Relaxed structures from a DFT study of Ru(PhEt)(chd) adsorbed on Ru(0001)

They can include metastable forms and reference structures, such as a clean host or a free molecule. Learned potentials proposed many of the starting structures, and made any amorphous part.

A slab (C14H18Ru101), relaxed in rev-vdW-DF2 with the first 50 atoms held:
133
Lattice="13.5531 0 0 -6.7765 11.7373 0 0 0 27.5" pbc="T T F"
Ru 0 1.565 6
Ru 2.711 1.565 6
Ru 5.421 1.565 6
Ru 8.132 1.565 6
Ru 10.842 1.565 6
Ru -1.355 3.912 6
Ru 1.355 3.912 6
Ru 4.066 3.912 6
Ru 6.777 3.912 6
Ru 9.487 3.912 6
Ru -2.711 6.26 6
Ru 0 6.26 6
Ru 2.711 6.26 6
Ru 5.421 6.26 6
Ru 8.132 6.26 6
Ru -4.066 8.607 6
Ru -1.355 8.607 6
Ru 1.355 8.607 6
Ru 4.066 8.607 6
Ru 6.776 8.607 6
Ru -5.421 10.955 6
Ru -2.711 10.955 6
Ru 0 10.955 6
Ru 2.711 10.955 6
Ru 5.421 10.955 6
Ru 1.355 0.782 8.138
Ru 4.066 0.782 8.138
Ru 6.777 0.782 8.138
Ru 9.487 0.782 8.138
Ru 12.198 0.782 8.138
Ru 0 3.13 8.138
Ru 2.711 3.13 8.138
Ru 5.421 3.13 8.138
Ru 8.132 3.13 8.138
Ru 10.843 3.13 8.138
Ru -1.355 5.477 8.138
Ru 1.355 5.477 8.138
Ru 4.066 5.477 8.138
Ru 6.777 5.477 8.138
Ru 9.487 5.477 8.138
Ru -2.711 7.825 8.138
Ru 0 7.825 8.138
Ru 2.711 7.825 8.138
Ru 5.421 7.825 8.138
Ru 8.132 7.825 8.138
Ru -4.066 10.172 8.138
Ru -1.355 10.172 8.138
Ru 1.355 10.172 8.138
Ru 4.066 10.172 8.138
Ru 6.777 10.172 8.138
Ru 0.001 1.563 10.277
Ru 2.711 1.566 10.268
Ru 5.421 1.563 10.274
Ru 8.128 1.564 10.264
Ru 10.842 1.559 10.27
Ru -1.351 3.918 10.27
Ru 1.349 3.909 10.288
Ru 4.065 3.911 10.273
Ru 6.774 3.911 10.275
Ru 9.482 3.916 10.271
Ru -2.711 6.264 10.276
Ru -0.01 6.257 10.287
Ru 2.713 6.262 10.28
Ru 5.42 6.261 10.273
Ru 8.13 6.262 10.283
Ru -4.066 8.61 10.275
Ru -1.356 8.608 10.269
Ru 1.351 8.606 10.273
Ru 4.065 8.607 10.273
Ru 6.775 8.608 10.271
Ru -5.42 10.956 10.276
Ru -2.709 10.957 10.274
Ru -0.002 10.958 10.274
Ru 2.708 10.956 10.275
Ru 5.423 10.954 10.284
Ru 12.2 0.722 12.339
Ru 1.385 0.754 12.335
Ru 4.065 0.784 12.343
Ru 6.779 0.784 12.344
Ru 9.458 0.757 12.33
Ru 2.745 3.116 12.332
Ru 5.423 3.13 12.341
Ru 8.098 3.123 12.33
Ru 10.823 3.12 12.333
Ru 1.401 5.506 12.34
Ru 4.083 5.476 12.334
Ru 6.776 5.473 12.34
Ru 9.438 5.513 12.335
Ru 2.717 7.839 12.335
Ru 5.421 7.824 12.339
Ru 8.134 7.828 12.342
Ru -2.719 7.861 12.336
Ru 0 7.861 12.332
Ru -4.063 10.172 12.342
Ru -1.353 10.172 12.342
Ru 1.357 10.171 12.341
Ru 4.06 10.174 12.34
Ru 6.782 10.174 12.342
Ru 0.032 3.109 12.395
Ru -1.354 5.507 12.419
H 1.688 5.812 14.405
C -1.317 2.513 14.507
C 10.986 3.27 14.524
C -2.465 4.729 14.54
H 12.186 1.427 14.673
C -0.019 3.172 14.664
H 10.175 5.309 14.727
C -1.173 5.4 14.686
H 10.045 2.779 14.789
H 0.82 2.545 14.973
C 0.005 4.591 15.016
H -1.181 6.442 15.016
H 2.745 3.679 15.162
C 1.29 5.294 15.336
C 2.415 4.436 15.894
H 1.065 6.152 15.995
H 3.291 5.061 16.118
Ru -1.426 3.831 16.394
H 2.109 3.918 16.815
H 12.715 1.418 17.735
H -3.083 5.641 17.789
H 10.226 1.541 17.879
C -1.351 2.363 17.949
C -2.58 4.687 17.982
H 9.137 3.574 18.07
C -0.518 3.481 18.291
C -1.179 4.747 18.297
H 0.565 3.406 18.41
H -0.622 5.68 18.417
C 10.802 2.229 18.518
C 10.104 3.603 18.596
H 10.851 1.751 19.514
H 9.876 3.87 19.644

A slab (C14H18Ru101), relaxed in rev-vdW-DF2 with the first 50 atoms held:
133
Lattice="13.5531 0 0 -6.7765 11.7373 0 0 0 27.5" pbc="T T F"
Ru 0 1.565 6
Ru 2.711 1.565 6
Ru 5.421 1.565 6
Ru 8.132 1.565 6
Ru 10.842 1.565 6
Ru -1.355 3.912 6
Ru 1.355 3.912 6
Ru 4.066 3.912 6
Ru 6.777 3.912 6
Ru 9.487 3.912 6
Ru -2.711 6.26 6
Ru 0 6.26 6
Ru 2.711 6.26 6
Ru 5.421 6.26 6
Ru 8.132 6.26 6
Ru -4.066 8.607 6
Ru -1.355 8.607 6
Ru 1.355 8.607 6
Ru 4.066 8.607 6
Ru 6.776 8.607 6
Ru -5.421 10.955 6
Ru -2.711 10.955 6
Ru 0 10.955 6
Ru 2.711 10.955 6
Ru 5.421 10.955 6
Ru 1.355 0.782 8.138
Ru 4.066 0.782 8.138
Ru 6.777 0.782 8.138
Ru 9.487 0.782 8.138
Ru 12.198 0.782 8.138
Ru 0 3.13 8.138
Ru 2.711 3.13 8.138
Ru 5.421 3.13 8.138
Ru 8.132 3.13 8.138
Ru 10.843 3.13 8.138
Ru -1.355 5.477 8.138
Ru 1.355 5.477 8.138
Ru 4.066 5.477 8.138
Ru 6.777 5.477 8.138
Ru 9.487 5.477 8.138
Ru -2.711 7.825 8.138
Ru 0 7.825 8.138
Ru 2.711 7.825 8.138
Ru 5.421 7.825 8.138
Ru 8.132 7.825 8.138
Ru -4.066 10.172 8.138
Ru -1.355 10.172 8.138
Ru 1.355 10.172 8.138
Ru 4.066 10.172 8.138
Ru 6.777 10.172 8.138
Ru 0.001 1.565 10.276
Ru 2.712 1.565 10.272
Ru 5.42 1.57 10.273
Ru 8.131 1.565 10.271
Ru 10.842 1.567 10.283
Ru -1.352 3.919 10.284
Ru 1.355 3.912 10.274
Ru 4.07 3.911 10.273
Ru 6.772 3.909 10.272
Ru 9.484 3.915 10.272
Ru -2.711 6.255 10.274
Ru -0.005 6.263 10.271
Ru 2.71 6.259 10.272
Ru 5.419 6.259 10.272
Ru 8.129 6.262 10.27
Ru -4.067 8.607 10.282
Ru -1.36 8.601 10.274
Ru 1.357 8.611 10.277
Ru 4.067 8.606 10.277
Ru 6.774 8.608 10.277
Ru -5.421 10.956 10.278
Ru -2.711 10.954 10.274
Ru -0.004 10.954 10.274
Ru 2.71 10.958 10.278
Ru 5.421 10.957 10.27
Ru 1.361 0.784 12.345
Ru 4.066 0.781 12.34
Ru 6.777 0.782 12.34
Ru 9.477 0.781 12.342
Ru 12.202 0.776 12.339
Ru 0.023 3.092 12.33
Ru 2.713 3.125 12.341
Ru 5.423 3.13 12.344
Ru 8.123 3.122 12.334
Ru 10.842 3.103 12.339
Ru 1.391 5.453 12.32
Ru 4.065 5.478 12.34
Ru 6.771 5.478 12.336
Ru 9.434 5.469 12.318
Ru 2.747 7.836 12.329
Ru 5.423 7.818 12.344
Ru 8.098 7.835 12.331
Ru -4.092 10.195 12.332
Ru -1.356 10.21 12.324
Ru 1.383 10.198 12.329
Ru 4.067 10.173 12.339
Ru 6.775 10.174 12.34
Ru -1.351 5.444 12.43
Ru -2.752 7.826 12.427
Ru 0.039 7.843 12.392
H 11.009 3.571 14.449
C -0.52 5.802 14.603
C 0.142 7.119 14.578
C -2.121 8.248 14.574
C -0.661 8.339 14.624
C -1.973 5.676 14.693
C -2.754 6.931 14.656
H 1.198 7.165 14.85
H -0.188 9.298 14.847
H 0.089 4.943 14.895
H -3.806 6.889 14.94
H -2.702 9.124 14.872
H 8.849 4.762 14.963
C 10.981 4.376 15.235
C 9.557 4.468 15.76
H -1.895 3.991 16.017
H 9.231 3.483 16.121
Ru -1.241 7.089 16.355
H 9.474 5.19 16.584
H 1.114 6.227 17.645
C 0.072 6.425 17.924
H -3.574 7.02 17.985
C -2.496 6.859 18.102
C -0.285 7.801 18.117
H 0.434 8.623 18.064
H -0.446 4.364 18.197
C -1.69 8.043 18.204
H -2.095 9.057 18.233
H -2.704 4.757 18.523
C -0.603 5.323 18.718
C -2.107 5.611 18.878
H -0.11 5.217 19.702
H -2.372 5.744 19.944

A slab (C14H18Ru101), relaxed in rev-vdW-DF2 with the first 50 atoms held:
133
Lattice="13.5531 0 0 -6.7765 11.7373 0 0 0 27.5" pbc="T T F"
Ru 0 1.565 6
Ru 2.711 1.565 6
Ru 5.421 1.565 6
Ru 8.132 1.565 6
Ru 10.842 1.565 6
Ru -1.355 3.912 6
Ru 1.355 3.912 6
Ru 4.066 3.912 6
Ru 6.777 3.912 6
Ru 9.487 3.912 6
Ru -2.711 6.26 6
Ru 0 6.26 6
Ru 2.711 6.26 6
Ru 5.421 6.26 6
Ru 8.132 6.26 6
Ru -4.066 8.607 6
Ru -1.355 8.607 6
Ru 1.355 8.607 6
Ru 4.066 8.607 6
Ru 6.776 8.607 6
Ru -5.421 10.955 6
Ru -2.711 10.955 6
Ru 0 10.955 6
Ru 2.711 10.955 6
Ru 5.421 10.955 6
Ru 1.355 0.782 8.138
Ru 4.066 0.782 8.138
Ru 6.777 0.782 8.138
Ru 9.487 0.782 8.138
Ru 12.198 0.782 8.138
Ru 0 3.13 8.138
Ru 2.711 3.13 8.138
Ru 5.421 3.13 8.138
Ru 8.132 3.13 8.138
Ru 10.843 3.13 8.138
Ru -1.355 5.477 8.138
Ru 1.355 5.477 8.138
Ru 4.066 5.477 8.138
Ru 6.777 5.477 8.138
Ru 9.487 5.477 8.138
Ru -2.711 7.825 8.138
Ru 0 7.825 8.138
Ru 2.711 7.825 8.138
Ru 5.421 7.825 8.138
Ru 8.132 7.825 8.138
Ru -4.066 10.172 8.138
Ru -1.355 10.172 8.138
Ru 1.355 10.172 8.138
Ru 4.066 10.172 8.138
Ru 6.777 10.172 8.138
Ru -0.001 1.562 10.274
Ru 2.706 1.564 10.264
Ru 5.419 1.563 10.275
Ru 8.133 1.571 10.286
Ru 10.844 1.566 10.27
Ru -1.356 3.912 10.271
Ru 1.354 3.91 10.275
Ru 4.06 3.916 10.275
Ru 6.78 3.916 10.271
Ru 9.486 3.909 10.285
Ru -2.708 6.261 10.281
Ru -0.001 6.26 10.273
Ru 2.709 6.263 10.283
Ru 5.422 6.262 10.277
Ru 8.125 6.259 10.285
Ru -4.07 8.606 10.273
Ru -1.356 8.607 10.273
Ru 1.354 8.608 10.271
Ru 4.065 8.61 10.275
Ru 6.776 8.608 10.269
Ru -5.424 10.957 10.274
Ru -2.713 10.956 10.274
Ru 0.002 10.955 10.282
Ru 2.712 10.956 10.275
Ru 5.422 10.956 10.274
Ru 6.775 0.724 12.338
Ru 1.357 0.783 12.344
Ru 4.038 0.755 12.329
Ru 9.509 0.756 12.336
Ru 12.197 0.782 12.343
Ru 0 3.13 12.34
Ru 2.671 3.122 12.329
Ru 5.395 3.11 12.35
Ru 10.878 3.109 12.334
Ru -1.335 5.478 12.334
Ru 1.355 5.472 12.34
Ru 4.014 5.514 12.339
Ru 9.533 5.504 12.341
Ru -2.705 7.84 12.336
Ru 0 7.824 12.339
Ru 2.712 7.828 12.341
Ru 5.413 7.862 12.335
Ru 8.13 7.863 12.332
Ru -4.066 10.169 12.342
Ru -1.361 10.173 12.34
Ru 1.359 10.175 12.341
Ru 4.068 10.172 12.342
Ru 6.778 10.171 12.342
Ru 8.163 3.103 12.388
Ru 6.778 5.497 12.39
H 9.778 5.707 14.348
C 5.565 4.667 14.495
C 5.414 3.213 14.581
C 7.931 3.016 14.732
H 4.67 5.284 14.663
C 6.875 5.297 14.652
C 6.61 2.409 14.756
H 4.436 2.787 14.815
H 6.52 1.321 14.874
C 8.049 4.454 14.869
H 8.776 2.389 15.018
H 10.761 3.464 14.973
H 6.921 6.346 14.956
C 9.353 5.113 15.223
C 10.454 4.201 15.738
H 9.136 5.926 15.939
H -2.204 4.79 15.984
Ru 6.559 3.838 16.415
H 10.136 3.65 16.637
H 3.99 4.148 17.527
C 5.029 4.222 17.871
H 5.205 2.01 18.129
H 4.973 6.355 18.086
C 5.695 2.985 18.166
C 7.614 4.439 18.205
H 8.703 4.544 18.153
C 7.108 3.105 18.343
H 7.745 2.224 18.449
H 7.259 6.548 18.385
C 5.366 5.487 18.639
C 6.888 5.614 18.836
H 4.839 5.479 19.611
H 7.146 5.671 19.91

A slab (C14H18Ru101), relaxed in rev-vdW-DF2 with the first 50 atoms held:
133
Lattice="13.5531 0 0 -6.7765 11.7373 0 0 0 27.5" pbc="T T F"
Ru 0 1.565 6
Ru 2.711 1.565 6
Ru 5.421 1.565 6
Ru 8.132 1.565 6
Ru 10.842 1.565 6
Ru -1.355 3.912 6
Ru 1.355 3.912 6
Ru 4.066 3.912 6
Ru 6.777 3.912 6
Ru 9.487 3.912 6
Ru -2.711 6.26 6
Ru 0 6.26 6
Ru 2.711 6.26 6
Ru 5.421 6.26 6
Ru 8.132 6.26 6
Ru -4.066 8.607 6
Ru -1.355 8.607 6
Ru 1.355 8.607 6
Ru 4.066 8.607 6
Ru 6.776 8.607 6
Ru -5.421 10.955 6
Ru -2.711 10.955 6
Ru 0 10.955 6
Ru 2.711 10.955 6
Ru 5.421 10.955 6
Ru 1.355 0.782 8.138
Ru 4.066 0.782 8.138
Ru 6.777 0.782 8.138
Ru 9.487 0.782 8.138
Ru 12.198 0.782 8.138
Ru 0 3.13 8.138
Ru 2.711 3.13 8.138
Ru 5.421 3.13 8.138
Ru 8.132 3.13 8.138
Ru 10.843 3.13 8.138
Ru -1.355 5.477 8.138
Ru 1.355 5.477 8.138
Ru 4.066 5.477 8.138
Ru 6.777 5.477 8.138
Ru 9.487 5.477 8.138
Ru -2.711 7.825 8.138
Ru 0 7.825 8.138
Ru 2.711 7.825 8.138
Ru 5.421 7.825 8.138
Ru 8.132 7.825 8.138
Ru -4.066 10.172 8.138
Ru -1.355 10.172 8.138
Ru 1.355 10.172 8.138
Ru 4.066 10.172 8.138
Ru 6.777 10.172 8.138
Ru -0.004 1.565 10.283
Ru 2.704 1.571 10.273
Ru 5.42 1.564 10.277
Ru 8.132 1.562 10.282
Ru 10.841 1.566 10.271
Ru -1.356 3.914 10.274
Ru 1.356 3.915 10.274
Ru 4.064 3.916 10.264
Ru 6.773 3.913 10.275
Ru 9.487 3.912 10.273
Ru -2.71 6.256 10.281
Ru 0 6.263 10.272
Ru 2.713 6.261 10.274
Ru 5.418 6.261 10.273
Ru 8.131 6.261 10.272
Ru -4.069 8.61 10.283
Ru -1.352 8.611 10.286
Ru 1.355 8.606 10.27
Ru 4.065 8.607 10.274
Ru 6.775 8.605 10.269
Ru -5.421 10.954 10.28
Ru -2.712 10.951 10.271
Ru -0.004 10.952 10.283
Ru 2.712 10.954 10.275
Ru 5.419 10.954 10.275
Ru 1.302 0.816 12.34
Ru 6.827 0.809 12.336
Ru 9.488 0.778 12.342
Ru 12.197 0.779 12.341
Ru 0.004 3.134 12.34
Ru 8.127 3.133 12.339
Ru 10.842 3.13 12.339
Ru 2.699 3.171 12.33
Ru 5.431 3.161 12.329
Ru -1.343 5.462 12.336
Ru 1.353 5.478 12.342
Ru 4.068 5.475 12.344
Ru 6.778 5.476 12.34
Ru 9.477 5.458 12.333
Ru -2.708 7.772 12.343
Ru 0.037 7.804 12.333
Ru 2.709 7.825 12.343
Ru 5.422 7.824 12.342
Ru 8.094 7.805 12.332
Ru 1.387 10.165 12.336
Ru 4.066 10.17 12.342
Ru 6.74 10.163 12.335
Ru 4.065 0.811 12.36
Ru -4.091 10.158 12.377
Ru -1.321 10.158 12.386
H -2.535 7.432 14.299
C 2.879 0.042 14.504
C 4.161 0.74 14.585
H 1.96 0.627 14.663
C -1.478 10.22 14.725
C -3.987 10.326 14.651
H 4.18 1.803 14.836
C -1.424 11.674 14.795
H 6.324 0.432 14.919
C -2.769 9.558 14.854
H -4.949 9.896 14.93
H 8.606 7.667 15.041
H -0.589 9.665 15.032
C -2.811 8.095 15.191
C -4.117 7.567 15.763
H -1.963 7.876 15.863
H 9.53 6.495 15.986
Ru -2.757 11.149 16.422
H -4.388 8.1 16.686
H 2.503 1.475 17.608
C 2.987 0.545 17.927
H 4.987 1.524 18.071
H -2.173 8.96 18.134
C 4.404 0.603 18.15
C -2.634 9.95 18.212
H -5.604 11.171 18.165
H -0.65 10.977 18.323
C -1.737 11.068 18.285
H -4.585 9.155 18.678
C -4.67 11.338 18.724
C -3.948 10.001 18.977
H 1.811 0.08 19.676
H -3.743 9.862 20.054
